Relaxed structures: Im-3m Li(110) on Pm-3m YB6(110)

11 cells of Li(110) on 4 of YB6(110), with [1-13] along [1-10]; the film is strained by +0.3% and +0.3% in the plane and −0.1% along its normal. The learned potential PET-MAD placed the film on the substrate, for up to three pairs of terminations. DFT then relaxed up to 6 Å on each side of the interface, with the rest of the substrate held and the rest of the film rigid, and the same atoms of each slab alone.

The interface (B96Li55Y16), relaxed in r2SCAN+rVV10:
167
Lattice="0 5.7783 0 -16.3435 0 0 0 0 33.6" pbc="T T F"
B -15.592 2.884 6.502
B -13.031 2.886 6.505
B -11.506 2.884 6.502
B -8.945 2.886 6.505
B -7.421 2.884 6.502
B -4.859 2.886 6.505
B -3.335 2.884 6.502
B -0.773 2.886 6.505
Y -12.272 0.011 6.764
Y -8.186 0.011 6.764
Y -4.1 0.011 6.764
Y -0.014 0.011 6.764
B -14.312 1.973 7.044
B -10.226 1.973 7.044
B -6.14 1.973 7.044
B -2.054 1.973 7.044
B -14.312 3.799 7.046
B -10.226 3.799 7.046
B -6.14 3.799 7.046
B -2.054 3.799 7.046
B -14.309 0.888 8.305
B -10.223 0.888 8.305
B -6.137 0.888 8.305
B -2.051 0.888 8.305
B -14.31 4.886 8.305
B -10.224 4.886 8.305
B -6.138 4.886 8.305
B -2.052 4.886 8.305
Y -16.316 2.878 9.134
Y -12.23 2.878 9.134
Y -8.144 2.878 9.134
Y -4.058 2.878 9.134
B -15.535 5.778 9.219
B -13.082 5.777 9.218
B -11.449 5.778 9.219
B -8.996 5.777 9.218
B -7.363 5.778 9.219
B -4.91 5.777 9.218
B -3.277 5.778 9.219
B -0.824 5.777 9.218
B -14.306 0.876 10.052
B -10.22 0.876 10.052
B -6.135 0.876 10.052
B -2.049 0.876 10.052
B -14.305 4.901 10.052
B -10.219 4.901 10.052
B -6.133 4.901 10.052
B -2.048 4.901 10.052
B -14.301 2.019 11.199
B -10.215 2.019 11.199
B -6.129 2.019 11.199
B -2.043 2.019 11.199
B -14.301 3.76 11.199
B -10.215 3.76 11.199
B -6.129 3.76 11.199
B -2.043 3.76 11.199
Y -12.245 5.775 11.93
Y -4.081 5.769 11.935
B -3.276 2.888 12.049
Y -8.192 5.769 11.984
Y -0.031 5.773 11.981
B -15.527 2.891 12.081
B -13.069 2.891 12.052
B -11.447 2.89 12.051
B -8.986 2.886 12.075
B -7.354 2.887 12.083
B -4.896 2.889 12.05
B -0.816 2.889 12.079
B -14.28 2.03 12.945
B -10.236 2.025 12.939
B -6.104 2.016 12.939
B -2.066 2.011 12.93
B -2.065 3.746 12.946
B -14.282 3.763 12.939
B -10.233 3.758 12.933
B -6.107 3.753 12.947
B -14.263 0.883 14.11
B -10.248 0.872 14.095
B -6.086 0.867 14.104
B -2.084 0.853 14.079
B -14.267 4.915 14.101
B -10.242 4.912 14.082
B -6.09 4.901 14.116
B -2.081 4.894 14.108
B -15.528 0.007 14.887
B -8.982 0.003 14.88
B -7.355 0.008 14.889
B -0.814 0.001 14.882
Y -8.183 2.92 14.871
Y -4.072 2.862 14.943
Y -0.031 2.914 14.908
B -13.072 0.003 15.012
Y -12.271 2.89 15.013
B -11.434 5.768 15.009
B -4.905 5.769 15.036
B -3.264 5.775 15.029
B -1.986 0.91 15.826
B -10.16 4.888 15.837
B -14.344 0.875 15.868
B -10.161 0.871 15.851
B -6.172 0.898 15.858
B -14.34 4.912 15.859
B -6.197 4.92 15.88
B -1.986 4.91 15.87
B -14.343 2.134 16.919
B -10.26 2.125 16.898
B -6.162 2.168 16.89
B -1.967 2.158 16.884
B -14.326 3.661 16.907
B -10.149 3.659 16.935
B -6.273 3.699 16.989
B -1.969 3.706 17.01
Li -0.136 0.042 17.085
Li -8.268 5.444 17.078
Li -11.217 5.76 17.548
Li -2.967 0.067 17.619
Li -8.229 2.464 17.829
Li -13.877 0.002 17.865
Li -5.695 0.073 17.884
Li -16.27 2.966 17.927
Li -4.118 2.996 17.921
Li -12.271 2.878 18.033
Li -1.981 2.43 19.295
Li -6.406 2.983 19.415
Li -9.498 4.003 19.477
Li -10.194 1.246 19.835
Li -14.774 3.999 19.883
Li -1.568 4.998 19.859
Li -15.844 1.109 20.035
Li -7.342 0.174 20.137
Li -13.105 1.33 20.228
Li -12.006 4.465 20.247
Li -4.412 4.709 20.211
Li -4.193 1.521 20.352
Li -2.692 0.395 22.488
Li -5.663 0.921 22.488
Li -8.635 1.446 22.488
Li -11.607 1.971 22.488
Li -14.578 2.496 22.488
Li -1.206 3.022 22.488
Li -4.178 3.547 22.488
Li -7.149 4.072 22.488
Li -10.121 4.598 22.488
Li -13.092 5.123 22.488
Li -16.064 5.648 22.488
Li -10.863 0.397 24.902
Li -13.835 0.923 24.902
Li -0.463 1.448 24.902
Li -3.434 1.973 24.902
Li -6.406 2.499 24.902
Li -9.377 3.024 24.902
Li -12.349 3.549 24.902
Li -15.32 4.074 24.902
Li -1.948 4.6 24.902
Li -4.92 5.125 24.902
Li -7.891 5.65 24.902
Li -2.691 0.399 27.262
Li -5.662 0.925 27.262
Li -8.634 1.45 27.262
Li -11.605 1.975 27.262
Li -14.577 2.501 27.262
Li -1.205 3.026 27.262
Li -4.176 3.551 27.262
Li -7.148 4.077 27.262
Li -10.119 4.602 27.262
Li -13.091 5.127 27.262
Li -16.062 5.652 27.262

The strained slab of Im-3m Li(110) alone (Li55), relaxed in r2SCAN+rVV10:
55
Lattice="0 5.7783 0 -16.3435 0 0 0 0 23.04" pbc="T T F"
Li -15.837 0.009 6.749
Li -2.465 0.534 6.749
Li -5.437 1.059 6.749
Li -8.408 1.585 6.749
Li -11.38 2.11 6.749
Li -14.351 2.635 6.749
Li -0.98 3.16 6.749
Li -3.951 3.686 6.749
Li -6.923 4.211 6.749
Li -9.894 4.736 6.749
Li -12.866 5.262 6.749
Li -7.665 0.007 9.108
Li -10.636 0.532 9.108
Li -13.608 1.058 9.108
Li -0.236 1.583 9.108
Li -3.207 2.108 9.108
Li -6.179 2.634 9.108
Li -9.15 3.159 9.108
Li -12.122 3.684 9.108
Li -15.094 4.21 9.108
Li -1.722 4.735 9.108
Li -4.693 5.26 9.108
Li -15.838 0.004 11.517
Li -2.466 0.529 11.517
Li -5.438 1.054 11.517
Li -8.409 1.58 11.517
Li -11.381 2.105 11.517
Li -14.352 2.63 11.517
Li -0.98 3.156 11.517
Li -3.952 3.681 11.517
Li -6.923 4.206 11.517
Li -9.895 4.732 11.517
Li -12.866 5.257 11.517
Li -7.665 0.006 13.931
Li -10.637 0.531 13.931
Li -13.608 1.057 13.931
Li -0.237 1.582 13.931
Li -3.208 2.107 13.931
Li -6.18 2.633 13.931
Li -9.151 3.158 13.931
Li -12.123 3.683 13.931
Li -15.094 4.208 13.931
Li -1.722 4.734 13.931
Li -4.694 5.259 13.931
Li -15.836 0.008 16.291
Li -2.465 0.533 16.291
Li -5.436 1.059 16.291
Li -8.408 1.584 16.291
Li -11.379 2.109 16.291
Li -14.351 2.635 16.291
Li -0.979 3.16 16.291
Li -3.95 3.685 16.291
Li -6.922 4.21 16.291
Li -9.893 4.736 16.291
Li -12.865 5.261 16.291

The interface (B96Li55Y16), relaxed in r2SCAN+rVV10:
167
Lattice="0 5.7783 0 -16.3435 0 0 0 0 35.84" pbc="T T F"
B -14.302 2.157 7.048
B -10.216 2.157 7.048
B -6.13 2.157 7.048
B -2.044 2.157 7.048
B -14.308 3.623 7.042
B -10.222 3.623 7.042
B -6.136 3.623 7.042
B -2.05 3.623 7.042
B -14.3 0.845 7.931
B -10.215 0.845 7.931
B -6.129 0.845 7.931
B -2.043 0.845 7.931
B -14.303 4.934 7.928
B -10.217 4.934 7.928
B -6.131 4.934 7.928
B -2.046 4.934 7.928
Y -12.268 2.901 8.64
Y -8.182 2.901 8.64
Y -4.096 2.901 8.64
Y -0.011 2.901 8.64
B -15.526 5.777 8.845
B -13.076 5.778 8.844
B -11.44 5.777 8.845
B -8.99 5.778 8.844
B -7.354 5.777 8.845
B -4.904 5.778 8.844
B -3.269 5.777 8.845
B -0.818 5.778 8.844
B -14.301 0.859 9.712
B -10.215 0.859 9.712
B -6.13 0.859 9.712
B -2.044 0.859 9.712
B -14.3 4.916 9.713
B -10.214 4.916 9.713
B -6.128 4.916 9.713
B -2.042 4.916 9.713
B -14.3 2.021 10.85
B -10.214 2.021 10.85
B -6.128 2.021 10.85
B -2.043 2.021 10.85
B -14.3 3.756 10.852
B -10.214 3.756 10.852
B -6.129 3.756 10.852
B -2.043 3.756 10.852
Y -16.341 0.021 11.528
Y -12.255 0.021 11.528
Y -8.169 0.021 11.528
Y -4.083 0.021 11.528
B -15.528 2.89 11.717
B -13.073 2.89 11.719
B -11.443 2.89 11.717
B -8.987 2.89 11.719
B -7.357 2.89 11.717
B -4.901 2.89 11.719
B -3.271 2.89 11.717
B -0.815 2.89 11.719
B -14.304 2.027 12.586
B -10.209 2.005 12.582
B -6.13 2.014 12.592
B -2.044 2.018 12.59
B -10.219 3.748 12.602
B -14.294 3.768 12.587
B -6.125 3.757 12.593
B -2.048 3.76 12.585
B -10.198 0.847 13.731
B -14.306 0.882 13.736
B -2.04 0.863 13.743
B -14.284 4.93 13.734
B -2.05 4.915 13.73
B -6.132 0.861 13.752
B -10.221 4.894 13.766
B -6.12 4.906 13.752
B -13.067 0.044 14.598
B -11.436 0.022 14.615
B -4.9 0.001 14.624
B -3.266 0.003 14.617
Y -0.054 2.823 14.572
Y -8.16 2.868 14.622
B -15.515 5.777 14.61
B -8.992 5.763 14.631
B -7.346 5.763 14.631
B -0.817 5.761 14.608
Y -4.07 2.887 14.774
Y -12.239 2.976 14.809
B -14.294 0.928 15.493
B -10.22 0.929 15.479
B -6.115 0.896 15.514
B -2.037 0.887 15.505
B -14.253 4.91 15.484
B -10.245 4.898 15.54
B -6.107 4.867 15.513
B -2.058 4.855 15.48
B -14.295 2.009 16.801
B -10.225 1.996 16.783
B -6.12 1.954 16.839
B -2.02 1.955 16.816
B -6.087 3.81 16.841
B -2.073 3.796 16.801
B -14.231 3.861 16.796
B -10.259 3.844 16.89
Y -12.275 0.162 17.119
Y -0.003 5.601 17.074
Y -4.05 5.742 17.134
Y -8.179 5.752 17.09
B -15.577 2.989 17.158
B -8.926 2.905 17.269
B -7.41 2.896 17.303
B -0.742 2.921 17.288
B -13.028 2.904 17.436
B -4.837 2.864 17.402
B -3.304 2.855 17.422
B -11.489 2.849 17.465
Li -1.671 1.48 19.079
Li -9.932 1.606 19.066
Li -15.233 1.933 19.131
Li -1.994 4.101 19.11
Li -14.211 4.448 19.138
Li -6.672 1.547 19.155
Li -5.664 4.264 19.219
Li -10.915 4.333 19.271
Li -4.157 1.968 19.521
Li -8.295 3.824 19.485
Li -12.518 2.08 19.621
Li -16.229 4.921 21.198
Li -8.508 0.321 21.388
Li -2.72 5.653 21.435
Li -5.552 0.103 21.589
Li -11.44 0.471 21.585
Li -14.331 1.237 21.746
Li -0.807 2.219 21.71
Li -6.866 3.034 21.846
Li -10.153 3.25 21.845
Li -13.248 3.955 21.791
Li -3.772 2.92 21.886
Li -0.302 0.42 24.15
Li -3.274 0.946 24.15
Li -6.245 1.471 24.15
Li -9.217 1.996 24.15
Li -12.188 2.522 24.15
Li -15.16 3.047 24.15
Li -1.788 3.572 24.15
Li -4.759 4.098 24.15
Li -7.731 4.623 24.15
Li -10.703 5.148 24.15
Li -13.674 5.673 24.15
Li -8.473 0.423 26.564
Li -11.445 0.948 26.564
Li -14.416 1.473 26.564
Li -1.044 1.998 26.564
Li -4.016 2.524 26.564
Li -6.987 3.049 26.564
Li -9.959 3.574 26.564
Li -12.93 4.1 26.564
Li -15.902 4.625 26.564
Li -2.53 5.15 26.564
Li -5.502 5.676 26.564
Li -0.301 0.425 28.924
Li -3.272 0.95 28.924
Li -6.244 1.475 28.924
Li -9.215 2.001 28.924
Li -12.187 2.526 28.924
Li -15.158 3.051 28.924
Li -1.786 3.576 28.924
Li -4.758 4.102 28.924
Li -7.73 4.627 28.924
Li -10.701 5.152 28.924
Li -13.673 5.678 28.924
